Relaxed structures: Fd-3m LuIr2(111) on Pm-3m ScRh3(111)

1 cell of LuIr2(111) on 1 of ScRh3(111), with [01-1] along [10-1]; the film is strained by +4.7% and +4.7% in the plane and −3.3% along its normal. The learned potential PET-MAD placed the film on the substrate, for up to three pairs of terminations. DFT then relaxed up to 6 Å on each side of the interface, with the rest of the substrate held and the rest of the film rigid, and the same atoms of each slab alone.

The interface (12 Ir, 6 Lu, 18 Rh and 6 Sc atoms), relaxed in r2SCAN+rVV10:
42
Lattice="5.5025 0 0 -2.7513 4.7653 0 0 0 38.4" pbc="T T F"
Sc 2.754 1.59 7.207
Rh 0.002 1.598 7.294
Rh -1.369 3.971 7.291
Rh 1.371 3.97 7.291
Rh 1.388 0.804 9.449
Rh 4.114 0.802 9.451
Sc -0.002 3.181 9.485
Rh 2.75 3.162 9.45
Sc 0 0 11.693
Rh 2.751 0 11.693
Rh -1.376 2.383 11.693
Rh 1.376 2.383 11.693
Rh -0.001 1.587 13.945
Sc 2.75 1.583 13.938
Rh -1.371 3.958 13.945
Rh 1.373 3.963 13.935
Rh 1.389 0.793 16.189
Rh 4.147 0.792 16.178
Sc 0.024 3.181 16.179
Rh 2.77 3.188 16.178
Rh 1.376 2.34 18.411
Rh 4.112 2.363 18.416
Sc -2.736 4.764 18.388
Rh -0.027 4.76 18.422
Ir -0.019 3.152 20.505
Ir 4.048 0.811 20.612
Ir 2.712 3.095 20.614
Lu 1.311 0.74 21.742
Ir 1.385 3.985 22.649
Lu 4.112 2.37 23.078
Ir 0.005 0.005 24.63
Ir 1.298 2.325 24.631
Ir -0.081 4.761 24.642
Lu 4.097 2.394 26.239
Ir 1.341 0.811 26.761
Lu 1.347 3.983 27.109
Ir -0.061 1.618 28.819
Ir 2.759 1.611 28.814
Ir -1.405 3.937 28.81
Lu 1.351 3.98 30.227
Ir 4.098 2.385 30.997
Lu 1.345 0.797 31.197

The strained slab of Fd-3m LuIr2(111) alone (12 Ir and 6 Lu atoms), relaxed in r2SCAN+rVV10:
18
Lattice="5.5025 0 0 -2.7513 4.7653 0 0 0 24" pbc="T T F"
Ir 4.139 0.814 6.745
Ir -0.029 3.122 6.743
Ir 2.786 3.13 6.769
Lu 1.37 0.768 7.81
Ir 1.337 3.96 8.747
Lu 4.118 2.36 9.108
Ir 2.672 0.018 10.695
Ir 1.38 2.308 10.702
Ir -2.715 4.757 10.7
Lu 4.062 2.372 12.318
Ir 1.306 0.789 12.84
Lu 1.312 3.961 13.188
Ir -0.096 1.596 14.898
Ir 2.724 1.589 14.893
Ir -1.439 3.915 14.889
Lu 1.316 3.958 16.306
Ir 4.064 2.363 17.076
Lu 1.311 0.775 17.277

The interface (12 Ir, 6 Lu, 18 Rh and 6 Sc atoms), relaxed in r2SCAN+rVV10:
42
Lattice="5.5025 0 0 -2.7513 4.7653 0 0 0 38.4" pbc="T T F"
Sc 2.754 1.59 7.285
Rh 0.002 1.598 7.371
Rh -1.369 3.971 7.368
Rh 1.371 3.97 7.368
Rh 1.388 0.804 9.527
Rh 4.114 0.802 9.529
Rh 2.75 3.162 9.528
Sc -0.002 3.181 9.562
Sc 0 0 11.77
Rh 2.751 0 11.77
Rh -1.376 2.383 11.77
Rh 1.376 2.383 11.77
Rh 0.001 1.586 14.016
Sc 2.749 1.59 14.013
Rh -1.374 3.97 14.019
Rh 1.378 3.971 14.017
Rh 1.375 0.791 16.255
Rh 4.124 0.795 16.256
Sc 0 3.176 16.252
Rh 2.753 3.177 16.256
Sc 5.501 0 18.357
Rh -1.352 2.399 18.529
Rh 1.341 2.401 18.524
Rh -0.003 4.737 18.525
Lu 2.728 1.598 20.679
Ir -0.021 3.192 20.737
Lu 5.467 0.014 21.66
Ir 1.285 2.395 22.989
Ir -1.375 2.451 22.99
Ir -0.004 4.732 22.994
Lu 5.484 0.016 24.752
Ir 2.722 1.621 25.003
Lu -0.019 3.188 25.556
Ir 4.095 0.813 27.147
Ir 1.383 0.814 27.156
Ir 2.749 3.179 27.151
Lu -0.01 3.186 28.762
Ir 5.481 0.032 29.172
Lu 2.739 1.596 30.051
Ir -0.011 1.659 31.148
Ir -1.334 3.944 31.131
Ir 1.313 3.942 31.136

The strained slab of Fd-3m LuIr2(111) alone (12 Ir and 6 Lu atoms), relaxed in r2SCAN+rVV10:
18
Lattice="5.5025 0 0 -2.7513 4.7653 0 0 0 24" pbc="T T F"
Lu 2.67 1.687 6.783
Ir -0.011 3.103 6.956
Lu 5.413 0.124 7.763
Ir 2.675 0.028 9.076
Ir -1.405 2.49 9.125
Ir 1.284 2.488 9.156
Lu 5.461 0.029 10.871
Ir 2.711 1.614 11.135
Lu -0.04 3.199 11.685
Ir 1.363 0.825 13.286
Ir 4.075 0.824 13.277
Ir 2.729 3.19 13.281
Lu -0.031 3.197 14.892
Ir 5.461 0.043 15.302
Lu 2.719 1.607 16.18
Ir -0.032 1.67 17.278
Ir -1.355 3.955 17.261
Ir 1.293 3.953 17.266

The interface (12 Ir, 6 Lu, 18 Rh and 6 Sc atoms), relaxed in r2SCAN+rVV10:
42
Lattice="5.5025 0 0 -2.7513 4.7653 0 0 0 38.4" pbc="T T F"
Sc 2.754 1.59 7.068
Rh 0.002 1.598 7.154
Rh -1.369 3.971 7.151
Rh 1.371 3.97 7.151
Rh 1.388 0.804 9.309
Rh 4.114 0.802 9.312
Sc -0.002 3.181 9.345
Rh 2.75 3.162 9.311
Sc 0 0 11.553
Rh 2.751 0 11.553
Rh -1.376 2.383 11.553
Rh 1.376 2.383 11.553
Rh 0.005 1.577 13.795
Sc 2.754 1.585 13.828
Rh -1.371 3.966 13.797
Rh 1.386 3.97 13.795
Sc 0.002 3.17 15.96
Rh 1.349 0.77 16.072
Rh 4.149 0.776 16.073
Rh 2.754 3.204 16.071
Rh -1.315 2.415 18.198
Rh 1.316 2.413 18.194
Rh -0.003 4.688 18.198
Sc 2.743 4.764 18.575
Lu 2.751 1.582 20.12
Ir -1.36 3.955 20.947
Ir -0.004 1.621 20.966
Ir 1.339 3.947 20.966
Lu 2.726 1.6 22.885
Ir 5.488 0.003 22.998
Lu -0.014 3.18 23.517
Ir 1.366 0.788 25.145
Ir 4.113 0.797 25.15
Ir 2.736 3.177 25.151
Lu -0.007 3.178 26.775
Ir 2.732 1.599 27.239
Lu 5.496 0.001 27.675
Ir 1.356 2.393 29.311
Ir 4.132 2.369 29.308
Ir -0.017 4.755 29.302
Lu 2.747 4.763 30.796
Ir -0.009 3.185 31.323

The strained slab of Fd-3m LuIr2(111) alone (12 Ir and 6 Lu atoms), relaxed in r2SCAN+rVV10:
18
Lattice="5.5025 0 0 -2.7513 4.7653 0 0 0 25.6" pbc="T T F"
Lu 2.771 1.561 7.053
Ir -0.001 1.625 8.3
Ir -1.353 3.94 8.296
Ir 1.329 3.936 8.301
Lu 2.74 1.585 10.018
Ir 2.742 4.762 10.302
Lu -0.006 3.17 10.824
Ir 1.366 0.784 12.407
Ir 4.113 0.794 12.411
Ir 2.736 3.173 12.412
Lu -0.007 3.174 14.036
Ir 2.732 1.596 14.5
Lu 2.745 4.763 14.936
Ir 1.356 2.389 16.572
Ir 4.132 2.366 16.569
Ir -0.017 4.751 16.563
Lu 2.748 4.76 18.057
Ir -0.009 3.182 18.584
